Relaxed structures from a DFT study of interstitial H in amorphous InGaZnO4 of low density (5.53 g/cm³)

They can include metastable forms and reference structures, such as a clean host or a free molecule. Learned potentials proposed many of the starting structures, and made any amorphous part.

A periodic cell (Ga24HIn24O96Zn24, charge +1), relaxed in r2SCAN:
169
Lattice="13.1285 0 0 0 13.1285 0 0 0 13.1285" pbc="T T T"
O 1.707 11.798 0.05
Ga 11.522 0.262 0.126
O 2.817 2.277 0.144
Zn 6.219 3.545 0.141
O 7.748 0.118 0.182
Zn 1.49 0.698 0.372
Zn 0.052 10.707 0.351
O 1.332 7.5 0.453
O 11.24 11.532 0.466
In 5.734 9.909 0.569
Ga 6.072 0.39 0.782
O 0.442 4.087 0.772
In 9.888 6.643 0.831
O 6.104 7.953 0.817
O 3.624 9.623 0.881
Zn 9.938 10.04 0.905
O 2.87 5.228 1.044
O 5.25 11.886 1.039
O 12.898 0.929 1.168
Zn 9.512 2.985 1.201
O 5.861 5.149 1.184
O 8.008 10.527 1.215
O 10.695 4.601 1.315
O 10.722 8.46 1.434
Zn 12.566 8.022 1.461
In 3.258 11.598 1.548
Ga 2.253 8.667 1.577
Zn 3.93 1.89 1.884
O 0.671 9.693 1.944
Zn 12.98 2.584 1.951
Zn 1.332 6.008 1.96
O 2.642 0.401 2.099
Ga 4.318 5.031 2.192
O 5.742 1.188 2.405
O 8.695 6.399 2.461
In 6.678 6.911 2.54
O 12.802 6.516 2.838
O 3.918 3.444 2.994
O 2.336 7.539 3.034
Zn 11.538 4.952 3.145
O 9.308 2.808 3.16
In 7.697 10.736 3.268
O 4.756 6.368 3.375
O 12.794 3.538 3.489
O 7.118 8.788 3.533
O 2.989 10.86 3.492
H 9.532 3.675 3.554
Zn 1.822 0.165 3.811
Zn 1.09 10.324 3.844
O 5.832 11.543 3.856
Ga 5.94 0.281 3.976
Ga 3.602 7.447 4.346
In 9.283 6.817 4.42
O 10.987 8.016 4.391
O 7.71 0.357 4.463
Ga 12.701 7.413 4.495
O 9.288 10.986 4.517
O 7.178 6.33 4.63
O 1.79 1.827 4.696
Ga 8.722 1.881 4.659
Ga 4.368 10.7 4.684
O 10.419 5.088 4.763
O 0.862 12.012 4.795
O 0.661 8.81 4.934
O 4.553 0.935 4.98
In 3.627 2.95 4.992
Ga 0.578 3.15 5.01
O 4.592 8.884 4.984
Zn 10.206 9.511 5.277
O 1.982 4.259 5.529
Ga 6.877 4.787 5.467
In 6.64 8.519 5.541
O 7.825 3.165 5.6
O 9.943 1.044 5.749
Zn 9.021 12.453 5.697
O 5.15 4.306 5.781
O 13.014 6.215 5.906
O 3.068 6.836 6.037
O 8.707 8.192 6.04
O 12.485 3.208 6.367
Ga 1.6 5.771 6.435
O 4.272 11.489 6.351
O 6.919 10.442 6.596
Ga 1.013 12.341 6.598
Ga 4.137 0.307 6.683
In 11.358 4.998 6.697
Zn 0.259 9.398 6.654
O 11.407 9.905 6.744
In 11.397 1.619 7.104
O 12.489 12.958 7.121
O 2.368 0.262 7.245
O 3.906 2.386 7.151
O 7.613 5.173 7.152
Ga 8.198 3.445 7.486
Ga 5.126 3.728 7.542
O 6.187 7.727 7.454
O 1.287 10.766 7.558
O 9.998 3.392 7.704
Ga 5.662 11.343 7.702
Zn 11.23 11.664 7.685
O 9.252 11.918 7.665
O 10.464 6.676 7.761
In 4.302 7.027 7.763
In 8.213 7.018 7.83
Ga 8.25 10.317 7.873
O 5.456 0.066 7.972
Zn 2.299 2.022 8.026
O 6.613 2.892 8.23
O 1.576 5.745 8.313
In 11.072 8.664 8.409
O 0.077 8.534 8.48
O 4.502 5.109 8.574
Zn 2.901 10.262 8.614
O 2.978 8.258 8.762
O 8.956 8.89 8.791
O 11.936 4.842 8.933
O 0.93 2.553 9.037
Ga 1.387 7.425 9.098
O 4.695 10.626 9.149
O 11.383 1.31 9.188
O 7.153 11.051 9.181
Zn 5.857 1.514 9.339
Zn 0.303 10.417 9.425
O 11.537 10.653 9.362
Zn 8.4 12.615 9.41
Ga 10.615 6.005 9.616
O 8.713 6.152 9.727
In 10.742 3.152 9.822
In 0.704 4.446 9.819
Zn 5.959 9.495 10.072
O 4.322 2.498 10.277
O 8.745 2.806 10.296
O 1.911 10.852 10.252
O 6.988 0.426 10.449
In 13.123 1.253 10.415
O 10.998 7.685 10.386
In 4.29 4.621 10.589
Zn 5.582 12.108 10.577
O 6.688 7.947 10.743
O 0.779 6.928 10.788
In 8.757 8.06 10.957
O 9.407 12.512 11.095
O 12.584 3.206 11.197
O 10.447 4.848 11.189
O 2.217 4.538 11.35
In 8.304 4.652 11.319
In 11.084 11.13 11.333
O 1.814 0.797 11.373
Ga 2.335 12.115 11.425
O 6.193 4.704 11.533
O 4.091 6.542 11.473
O 4.072 12.789 11.539
Ga 12.455 7.828 11.614
O 12.317 12.883 11.623
In 8.541 1.396 11.841
Ga 3.803 1.517 11.755
O 6.239 10.624 11.783
O 12.612 9.627 11.913
O 9.437 9.805 11.956
Zn 2.346 6.74 12.122
In 6.012 6.687 12.338
In 8.076 11.421 12.347
O 8.408 6.55 12.477
In 11.904 4.523 12.705
O 11.883 6.653 12.924
O 5.325 1.814 12.953
O 8.115 3.238 13.01
O 10.321 1.622 13.118
Ga 2.077 3.931 13.095

A periodic cell (Ga24HIn24O96Zn24, charge +1), relaxed in HSE06:
169
Lattice="13.1285 0 0 0 13.1285 0 0 0 13.1285" pbc="T T T"
O 10.306 1.598 0.023
O 1.727 11.794 0.047
Ga 11.521 0.254 0.137
O 2.795 2.281 0.132
Zn 6.234 3.55 0.141
O 7.731 0.112 0.162
Zn 0.061 10.709 0.341
Zn 1.489 0.688 0.375
O 1.357 7.493 0.465
In 5.717 9.904 0.548
O 11.246 11.528 0.459
O 0.412 4.052 0.731
Ga 6.074 0.376 0.797
In 9.887 6.647 0.832
O 6.114 7.961 0.812
O 3.625 9.631 0.867
Zn 9.954 10.035 0.904
O 5.25 11.87 1.04
O 2.852 5.184 1.09
O 12.897 0.906 1.179
Zn 9.509 2.99 1.21
O 5.858 5.152 1.189
O 8.027 10.532 1.223
O 10.693 4.615 1.299
O 10.734 8.447 1.413
Zn 12.577 8.006 1.453
Ga 2.261 8.681 1.573
In 3.266 11.598 1.552
Zn 3.95 1.886 1.873
Zn 12.966 2.584 1.924
O 0.677 9.692 1.931
Zn 1.374 6.049 1.998
O 2.655 0.393 2.096
Ga 4.327 5.013 2.203
O 5.756 1.158 2.421
O 8.688 6.434 2.453
In 6.672 6.917 2.539
O 12.817 6.517 2.848
O 3.961 3.425 3.011
O 2.356 7.573 3.042
Zn 11.555 4.949 3.136
O 9.309 2.817 3.172
In 7.692 10.708 3.263
O 4.753 6.369 3.368
O 12.775 3.51 3.484
O 7.089 8.782 3.546
O 3.008 10.836 3.479
H 9.542 3.675 3.572
Zn 1.81 0.188 3.803
Zn 1.098 10.316 3.837
O 5.852 11.541 3.868
Ga 5.95 0.278 3.997
In 9.273 6.799 4.414
Ga 3.617 7.449 4.351
O 10.966 8.002 4.383
O 7.709 0.376 4.496
Ga 12.68 7.414 4.499
O 9.268 10.975 4.513
O 7.179 6.308 4.609
O 1.792 1.84 4.698
Ga 8.727 1.889 4.668
Ga 4.381 10.694 4.679
O 10.43 5.096 4.76
O 0.88 12.009 4.782
O 0.625 8.818 4.931
O 4.57 0.944 4.998
In 3.628 2.947 4.997
Ga 0.573 3.157 4.998
O 4.598 8.882 4.998
Zn 10.194 9.497 5.273
O 1.976 4.265 5.509
Ga 6.868 4.786 5.47
O 7.83 3.175 5.599
In 6.641 8.513 5.552
O 9.956 1.049 5.743
Zn 9.025 12.457 5.685
O 5.149 4.3 5.791
O 13.01 6.212 5.902
O 3.069 6.827 6.036
O 8.696 8.162 6.029
O 4.286 11.494 6.337
O 12.485 3.209 6.362
Ga 1.596 5.768 6.427
O 6.909 10.418 6.623
Ga 1.005 12.333 6.586
Ga 4.138 0.301 6.682
In 11.359 4.998 6.695
Zn 0.238 9.407 6.654
O 11.383 9.895 6.752
In 11.407 1.618 7.088
O 7.619 5.181 7.143
O 12.476 12.949 7.092
O 2.364 0.254 7.216
O 3.896 2.395 7.157
O 6.181 7.693 7.44
Ga 8.197 3.458 7.472
Ga 5.114 3.731 7.549
O 1.28 10.767 7.555
O 9.993 3.398 7.701
Ga 5.651 11.339 7.705
Zn 11.223 11.658 7.689
O 9.243 11.919 7.663
O 10.467 6.675 7.762
In 4.299 7.018 7.755
In 8.216 7.016 7.827
Ga 8.246 10.328 7.887
O 5.436 0.059 7.987
Zn 2.28 1.995 8.008
O 6.614 2.907 8.222
O 1.554 5.741 8.304
In 11.064 8.664 8.413
O 0.066 8.533 8.475
O 4.495 5.113 8.586
Zn 2.896 10.242 8.636
O 2.97 8.235 8.748
O 8.952 8.889 8.78
O 11.936 4.845 8.931
O 0.96 2.55 9.071
Ga 1.373 7.42 9.081
O 4.698 10.611 9.143
O 11.414 1.337 9.165
O 7.152 11.06 9.19
Zn 5.864 1.531 9.337
Zn 0.3 10.416 9.414
O 11.533 10.655 9.369
Zn 8.394 12.62 9.421
Ga 10.61 6.007 9.608
O 8.711 6.16 9.723
In 10.745 3.159 9.803
In 0.703 4.436 9.809
Zn 5.977 9.514 10.089
O 4.344 2.524 10.32
O 8.773 2.801 10.323
O 1.905 10.862 10.253
O 6.99 0.446 10.449
In 13.114 1.271 10.434
O 10.993 7.686 10.375
In 4.299 4.635 10.6
Zn 5.592 12.127 10.582
O 0.782 6.962 10.78
O 6.702 7.966 10.774
In 8.763 8.056 10.957
O 9.398 12.504 11.106
O 12.566 3.221 11.182
O 10.445 4.85 11.171
In 8.313 4.65 11.319
In 11.081 11.135 11.334
O 1.796 0.788 11.374
O 2.206 4.563 11.352
Ga 2.338 12.122 11.421
O 6.21 4.721 11.537
O 4.104 6.528 11.505
O 4.068 12.809 11.523
Ga 12.447 7.837 11.598
O 12.289 12.9 11.618
Ga 3.802 1.527 11.773
O 6.246 10.644 11.793
In 8.556 1.391 11.853
O 12.602 9.63 11.909
O 9.435 9.807 11.946
Zn 2.336 6.746 12.099
In 6.025 6.692 12.341
In 8.085 11.414 12.363
O 8.433 6.549 12.469
In 11.895 4.544 12.687
O 11.888 6.657 12.904
O 5.294 1.816 13.015
O 8.121 3.235 13.005
Ga 2.059 3.936 13.093

A periodic cell (Ga24HIn24O96Zn24, charge +1), relaxed in r2SCAN:
169
Lattice="13.1285 0 0 0 13.1285 0 0 0 13.1285" pbc="T T T"
O 7.713 0.156 0.117
Ga 11.502 0.294 0.072
Zn 6.19 3.53 0.081
O 1.683 11.827 0.086
O 2.82 2.256 0.159
Zn 1.442 0.723 0.411
O 1.356 7.509 0.387
Zn 0.052 10.727 0.391
In 5.715 9.915 0.536
O 11.215 11.562 0.491
Ga 6.026 0.4 0.717
O 0.507 4.137 0.84
O 3.605 9.633 0.849
In 9.927 6.539 0.863
O 6.091 7.954 0.886
O 2.909 5.285 1.009
Zn 9.93 10.008 0.958
O 5.209 11.895 0.978
O 12.823 1.077 1.111
Zn 9.44 2.787 1.11
O 5.866 5.13 1.15
O 10.597 4.484 1.251
O 7.977 10.549 1.265
Zn 12.465 8.105 1.633
Ga 2.249 8.643 1.553
In 3.245 11.591 1.578
O 10.562 8.399 1.659
Zn 3.856 1.864 1.914
Zn 1.25 6.002 1.893
Zn 12.866 2.684 2.025
O 0.657 9.673 1.97
O 2.575 0.375 2.129
Ga 4.326 5.022 2.185
O 5.671 1.181 2.345
O 8.675 6.203 2.466
In 6.708 6.844 2.57
O 12.842 6.634 2.849
O 9.642 2.539 2.988
O 3.819 3.454 2.958
O 2.432 7.512 2.993
In 7.743 10.783 3.33
Zn 10.665 4.179 3.361
O 4.86 6.308 3.411
O 12.534 3.642 3.549
O 3 10.788 3.496
O 7.554 8.698 3.607
Zn 1.706 0.175 3.821
O 5.815 11.512 3.78
Ga 5.913 0.272 3.917
Zn 1.129 10.269 3.892
In 9.311 7.28 4.11
Ga 3.662 7.413 4.322
O 7.692 0.33 4.356
Ga 8.718 1.908 4.427
O 1.636 1.909 4.54
Ga 12.762 7.369 4.517
O 9.384 11.084 4.501
O 11.066 8.11 4.584
Ga 4.394 10.666 4.678
O 0.844 11.974 4.813
O 4.471 0.873 4.903
In 3.517 2.902 4.946
O 7.468 6.474 4.89
O 4.732 8.839 4.86
Ga 0.46 3.244 4.981
O 7.609 3.248 4.994
O 10.031 5.194 5.009
O 0.74 8.758 5
H 6.068 3.708 5.174
Zn 10.346 9.714 5.359
O 1.933 4.267 5.516
Ga 8.19 4.873 5.457
O 5.24 4.122 5.561
In 6.706 8.486 5.577
Zn 8.992 12.544 5.695
O 9.815 1.161 5.76
O 13.009 6.197 5.96
O 3.132 6.803 6.023
O 4.193 11.431 6.341
O 12.418 3.256 6.385
O 8.743 8.646 6.391
O 6.822 10.497 6.439
Ga 1.625 5.779 6.454
Ga 4.079 0.247 6.613
Ga 0.959 12.36 6.613
Zn 0.322 9.382 6.707
In 11.346 5.048 6.8
O 11.522 9.942 6.833
In 11.305 1.658 7.104
O 3.914 2.415 7.093
O 12.437 13.008 7.115
O 2.313 0.34 7.159
O 7.886 5.071 7.289
Ga 5.232 3.72 7.363
O 6.243 7.737 7.524
Ga 8.279 10.128 7.631
O 1.289 10.815 7.608
O 9.249 11.808 7.583
Ga 5.665 11.315 7.666
Zn 11.22 11.696 7.736
O 10.048 3.413 7.774
O 10.485 6.719 7.848
In 4.338 7.031 7.777
O 5.4 0.039 7.895
In 8.262 7.044 7.92
Zn 2.351 2.074 8.043
O 6.607 2.809 8.148
Ga 8.271 3.524 8.27
O 1.651 5.756 8.332
O 4.624 5.078 8.46
O 0.105 8.544 8.54
In 11.086 8.708 8.498
Zn 2.916 10.287 8.649
O 2.998 8.275 8.736
O 11.99 4.896 9.013
O 8.996 8.897 8.972
O 7.165 10.894 8.992
O 0.959 2.574 9.053
Ga 1.42 7.432 9.133
O 11.383 1.333 9.225
Zn 5.75 1.455 9.243
O 4.708 10.662 9.174
Zn 8.376 12.401 9.337
Zn 0.32 10.444 9.444
O 11.562 10.688 9.413
Ga 10.663 6.042 9.71
O 8.752 6.129 9.798
In 10.854 3.188 9.89
In 0.768 4.468 9.864
Zn 6.049 9.497 10.018
O 8.684 2.987 10.089
O 4.285 2.473 10.216
O 6.989 0.387 10.305
O 1.923 10.824 10.307
In 0.018 1.249 10.414
In 4.339 4.604 10.496
O 11.06 7.69 10.489
Zn 5.547 12.081 10.572
O 0.813 6.881 10.81
O 6.705 7.96 10.811
In 8.78 8.094 11.018
O 9.365 12.452 11.03
O 12.655 3.218 11.248
O 10.476 4.816 11.255
O 1.819 0.798 11.382
O 2.297 4.501 11.36
In 8.332 4.721 11.419
O 4.123 6.54 11.374
In 11.089 11.114 11.378
O 6.207 4.725 11.504
Ga 2.325 12.109 11.464
O 4.062 12.788 11.532
O 12.352 12.855 11.619
In 8.46 1.353 11.663
Ga 3.768 1.518 11.724
Ga 12.543 7.805 11.717
O 6.288 10.636 11.757
O 12.599 9.611 12.009
Zn 2.428 6.719 12.142
O 9.467 9.805 12.069
In 5.982 6.698 12.365
In 8.1 11.426 12.409
O 8.42 6.58 12.54
O 10.281 1.602 12.846
O 5.335 1.814 12.842
In 11.943 4.501 12.781
O 8.082 3.151 12.875
O 11.894 6.655 13.022
Ga 2.128 3.935 13.121

A periodic cell (Ga24HIn24O96Zn24, charge +1), relaxed in HSE06:
169
Lattice="13.1285 0 0 0 13.1285 0 0 0 13.1285" pbc="T T T"
O 7.693 0.147 0.096
Ga 11.505 0.287 0.08
O 2.79 2.265 0.148
Zn 6.206 3.533 0.076
O 1.704 11.825 0.079
Zn 1.444 0.714 0.415
O 1.381 7.5 0.399
Zn 0.068 10.724 0.374
In 5.695 9.912 0.511
O 11.23 11.558 0.481
Ga 6.028 0.383 0.736
O 0.488 4.138 0.811
O 3.607 9.636 0.845
In 9.933 6.542 0.862
O 6.101 7.966 0.871
Zn 9.943 10.006 0.946
O 2.906 5.249 1.045
O 5.208 11.877 0.983
O 12.823 1.069 1.114
Zn 9.44 2.791 1.108
O 5.867 5.138 1.149
O 10.597 4.491 1.232
O 7.999 10.554 1.267
Zn 12.483 8.1 1.624
O 10.584 8.391 1.621
Ga 2.259 8.644 1.554
In 3.25 11.587 1.582
Zn 3.881 1.862 1.891
Zn 1.275 6.017 1.906
Zn 12.873 2.701 1.997
O 0.673 9.674 1.957
O 2.591 0.368 2.121
Ga 4.343 5.008 2.194
O 5.683 1.144 2.366
O 8.666 6.23 2.454
In 6.706 6.858 2.551
O 12.861 6.645 2.854
O 9.612 2.551 2.993
O 3.868 3.435 2.97
O 2.457 7.527 2.998
In 7.743 10.748 3.319
Zn 10.667 4.158 3.372
O 4.876 6.31 3.405
O 12.531 3.617 3.549
O 3.02 10.784 3.494
O 7.541 8.681 3.619
Zn 1.707 0.19 3.812
O 5.843 11.503 3.8
Ga 5.923 0.263 3.943
Zn 1.138 10.267 3.884
In 9.295 7.252 4.119
Ga 3.681 7.409 4.323
O 7.688 0.352 4.398
Ga 8.714 1.917 4.444
O 1.646 1.919 4.538
Ga 12.742 7.373 4.517
O 9.364 11.072 4.494
O 11.038 8.096 4.566
Ga 4.411 10.659 4.679
O 0.848 11.978 4.797
O 4.484 0.873 4.923
In 3.526 2.896 4.946
O 7.482 6.471 4.91
O 4.742 8.833 4.87
Ga 0.462 3.243 4.977
O 7.613 3.257 5.017
O 10.032 5.186 5.017
O 0.701 8.77 4.995
H 6.072 3.702 5.203
Zn 10.327 9.699 5.359
O 1.933 4.261 5.515
Ga 8.195 4.874 5.479
O 5.241 4.109 5.578
In 6.709 8.476 5.59
Zn 8.996 12.547 5.683
O 9.835 1.163 5.751
O 13.003 6.192 5.948
O 3.132 6.794 6.017
O 4.204 11.433 6.334
O 12.419 3.257 6.382
Ga 1.619 5.775 6.442
O 8.729 8.647 6.408
O 6.803 10.472 6.468
Ga 4.075 0.238 6.617
Ga 0.942 12.352 6.597
Zn 0.3 9.391 6.706
In 11.347 5.048 6.803
O 11.496 9.932 6.84
O 2.302 0.329 7.127
In 11.311 1.66 7.093
O 3.897 2.419 7.097
O 12.42 13.001 7.092
O 7.908 5.08 7.307
Ga 5.208 3.718 7.378
O 6.237 7.704 7.518
Ga 8.27 10.13 7.64
O 1.28 10.817 7.601
O 9.237 11.806 7.58
Ga 5.653 11.312 7.675
Zn 11.21 11.69 7.738
O 10.047 3.412 7.768
O 10.487 6.72 7.848
In 4.334 7.021 7.765
O 5.372 0.032 7.92
In 8.263 7.049 7.926
Zn 2.307 2.05 8
O 6.601 2.829 8.152
Ga 8.272 3.528 8.274
O 1.623 5.756 8.32
O 4.603 5.08 8.472
O 0.094 8.545 8.535
In 11.075 8.71 8.502
O 2.992 8.253 8.72
Zn 2.91 10.268 8.666
O 11.99 4.901 9.009
O 8.991 8.893 8.976
O 7.162 10.902 9.001
O 0.98 2.575 9.08
Ga 1.406 7.43 9.114
O 11.411 1.36 9.209
Zn 5.757 1.471 9.247
O 4.707 10.651 9.176
Zn 8.372 12.405 9.342
Zn 0.317 10.444 9.432
O 11.556 10.688 9.42
Ga 10.657 6.045 9.701
O 8.751 6.141 9.8
In 10.856 3.198 9.867
In 0.767 4.463 9.853
Zn 6.062 9.507 10.032
O 8.696 2.992 10.085
O 6.997 0.405 10.308
O 4.318 2.501 10.269
O 1.917 10.839 10.302
In 0.013 1.269 10.434
In 4.348 4.619 10.509
O 11.055 7.69 10.476
Zn 5.552 12.092 10.57
O 0.814 6.914 10.801
O 6.717 7.977 10.841
In 8.784 8.093 11.021
O 9.359 12.448 11.038
O 12.643 3.235 11.237
O 10.473 4.812 11.233
O 1.812 0.793 11.375
O 2.285 4.531 11.359
In 8.341 4.723 11.412
O 4.136 6.532 11.4
In 11.087 11.123 11.376
O 6.221 4.741 11.507
Ga 2.331 12.12 11.456
O 4.062 12.807 11.52
O 12.333 12.871 11.612
In 8.47 1.345 11.669
Ga 3.765 1.528 11.742
Ga 12.529 7.813 11.697
O 6.292 10.652 11.764
O 12.593 9.613 11.999
Zn 2.415 6.727 12.113
O 9.466 9.812 12.055
In 5.993 6.7 12.365
In 8.105 11.421 12.416
O 8.447 6.576 12.532
In 11.934 4.523 12.76
O 10.265 1.575 12.868
O 5.294 1.819 12.922
O 8.086 3.145 12.853
O 11.893 6.655 12.993
Ga 2.115 3.946 13.115

A periodic cell (Ga24HIn24O96Zn24, charge +1), relaxed in r2SCAN:
169
Lattice="13.1285 0 0 0 13.1285 0 0 0 13.1285" pbc="T T T"
Ga 11.542 0.311 0.047
O 7.711 0.159 0.14
O 1.695 11.795 0.064
O 2.861 2.281 0.159
Zn 6.196 3.546 0.159
O 1.352 7.596 0.262
Zn 1.489 0.72 0.366
Zn 0.015 10.757 0.356
O 11.222 11.564 0.429
In 5.671 9.935 0.549
Ga 6.015 0.421 0.718
In 10.071 6.587 0.672
O 0.489 4.093 0.815
O 6.169 7.991 0.761
O 3.56 9.621 0.932
Zn 9.82 10.115 0.866
O 2.826 5.361 0.956
O 5.184 11.912 0.966
O 12.878 1.018 1.104
Zn 9.501 2.763 1.162
O 5.856 5.191 1.171
O 7.934 10.62 1.206
O 10.574 4.538 1.254
O 10.561 8.484 1.32
Ga 2.115 8.698 1.574
In 3.228 11.608 1.592
Zn 1.089 6 1.817
Zn 3.841 1.911 1.953
O 0.542 9.743 2.013
O 2.581 0.403 2.103
Zn 13.002 2.584 2.055
Ga 4.264 5.111 2.135
O 5.651 1.216 2.328
O 8.702 6.3 2.34
Zn 12.145 8.448 2.309
H 8.599 5.335 2.381
In 6.595 7.013 2.555
O 12.783 6.673 2.833
O 3.817 3.543 2.944
O 9.998 2.4 2.954
O 2.287 7.572 2.993
O 4.712 6.431 3.335
In 7.718 10.859 3.284
Zn 10.94 4.105 3.35
O 12.83 3.656 3.515
O 7.243 8.828 3.492
O 2.957 10.865 3.53
Zn 1.751 0.19 3.819
O 5.81 11.597 3.798
Ga 6.001 0.361 3.911
Zn 1.105 10.302 3.985
O 7.818 0.295 4.187
O 11.049 8.113 4.221
Ga 8.837 1.92 4.304
O 7.636 3.259 4.332
Ga 3.546 7.505 4.307
In 9.338 6.854 4.437
O 7.237 6.349 4.548
O 9.335 10.992 4.535
O 1.838 1.91 4.557
Ga 12.726 7.271 4.579
Ga 4.392 10.728 4.661
O 0.794 12.044 4.778
O 10.439 5.18 4.866
O 4.63 8.899 4.917
O 4.633 0.998 4.952
In 3.696 3.009 4.962
Ga 0.599 3.167 5.028
O 0.61 8.761 5.009
Ga 7.039 4.644 5.27
Zn 10.262 9.534 5.31
In 6.674 8.496 5.483
Zn 9.08 12.532 5.629
O 9.793 1.173 5.743
O 2.011 4.194 5.689
O 5.258 4.337 5.716
O 13.023 6.165 6.019
O 3.058 6.854 6.002
O 8.767 8.199 6.002
O 12.453 3.142 6.341
O 4.292 11.528 6.312
Ga 1.637 5.759 6.495
O 6.907 10.407 6.546
Ga 4.154 0.344 6.633
Ga 1.001 12.355 6.595
In 11.349 4.926 6.781
Zn 0.28 9.376 6.763
O 11.416 9.814 6.819
O 7.853 5.014 6.907
O 2.355 0.359 7.125
In 11.301 1.589 7.088
O 3.997 2.417 7.126
O 12.44 12.935 7.084
O 6.243 7.639 7.37
O 1.38 10.771 7.44
Ga 5.224 3.785 7.462
O 9.283 11.872 7.622
In 8.248 6.917 7.726
In 4.323 7.046 7.715
Ga 5.662 11.336 7.654
Zn 11.289 11.59 7.747
O 10.057 3.396 7.802
O 10.464 6.636 7.788
Ga 8.264 10.274 7.8
O 5.461 0.066 7.94
Zn 2.343 2.122 7.945
O 6.653 3.003 8.295
Ga 8.312 3.826 8.32
O 1.66 5.75 8.361
O 4.579 5.143 8.525
In 11.077 8.596 8.507
O 0.111 8.53 8.616
Zn 2.858 10.302 8.588
O 3.023 8.281 8.736
O 8.904 8.812 8.727
O 1.005 2.581 9.04
O 12.003 4.854 9.01
O 4.693 10.617 9.108
O 7.162 11.009 9.119
O 11.436 1.261 9.189
Ga 1.466 7.42 9.153
Zn 5.839 1.536 9.264
Zn 8.381 12.591 9.312
O 8.655 5.507 9.411
O 11.535 10.588 9.433
Ga 10.592 5.924 9.652
In 10.851 3.096 9.87
In 0.771 4.465 9.873
Zn 0.242 10.107 9.932
Zn 5.989 9.467 10.009
O 4.312 2.491 10.221
O 8.736 2.827 10.162
O 1.91 10.878 10.247
O 6.968 0.406 10.363
In 0.078 1.214 10.353
O 10.763 7.602 10.4
In 4.374 4.599 10.525
Zn 5.537 12.083 10.476
O 6.785 7.906 10.639
O 0.932 6.881 10.841
In 8.803 8.184 10.951
O 9.35 12.532 11.029
O 12.67 3.15 11.217
O 10.451 4.747 11.225
In 11.021 11.203 11.326
O 1.844 0.8 11.403
O 2.323 4.509 11.359
In 8.345 4.599 11.407
O 4.227 6.547 11.378
Ga 2.357 12.107 11.448
O 6.243 4.684 11.541
O 4.087 12.79 11.499
O 12.375 12.848 11.589
In 8.473 1.378 11.723
Ga 3.811 1.526 11.717
O 6.194 10.584 11.731
O 12.723 9.588 11.889
O 9.396 9.909 11.962
Ga 12.994 7.774 12.13
Zn 2.557 6.652 12.172
In 6.105 6.694 12.29
In 7.981 11.477 12.3
O 8.481 6.563 12.391
O 10.347 1.643 12.85
O 5.371 1.833 12.821
In 11.899 4.349 12.754
O 11.966 6.478 12.87
O 8.096 3.159 13
Ga 2.11 3.927 13.103
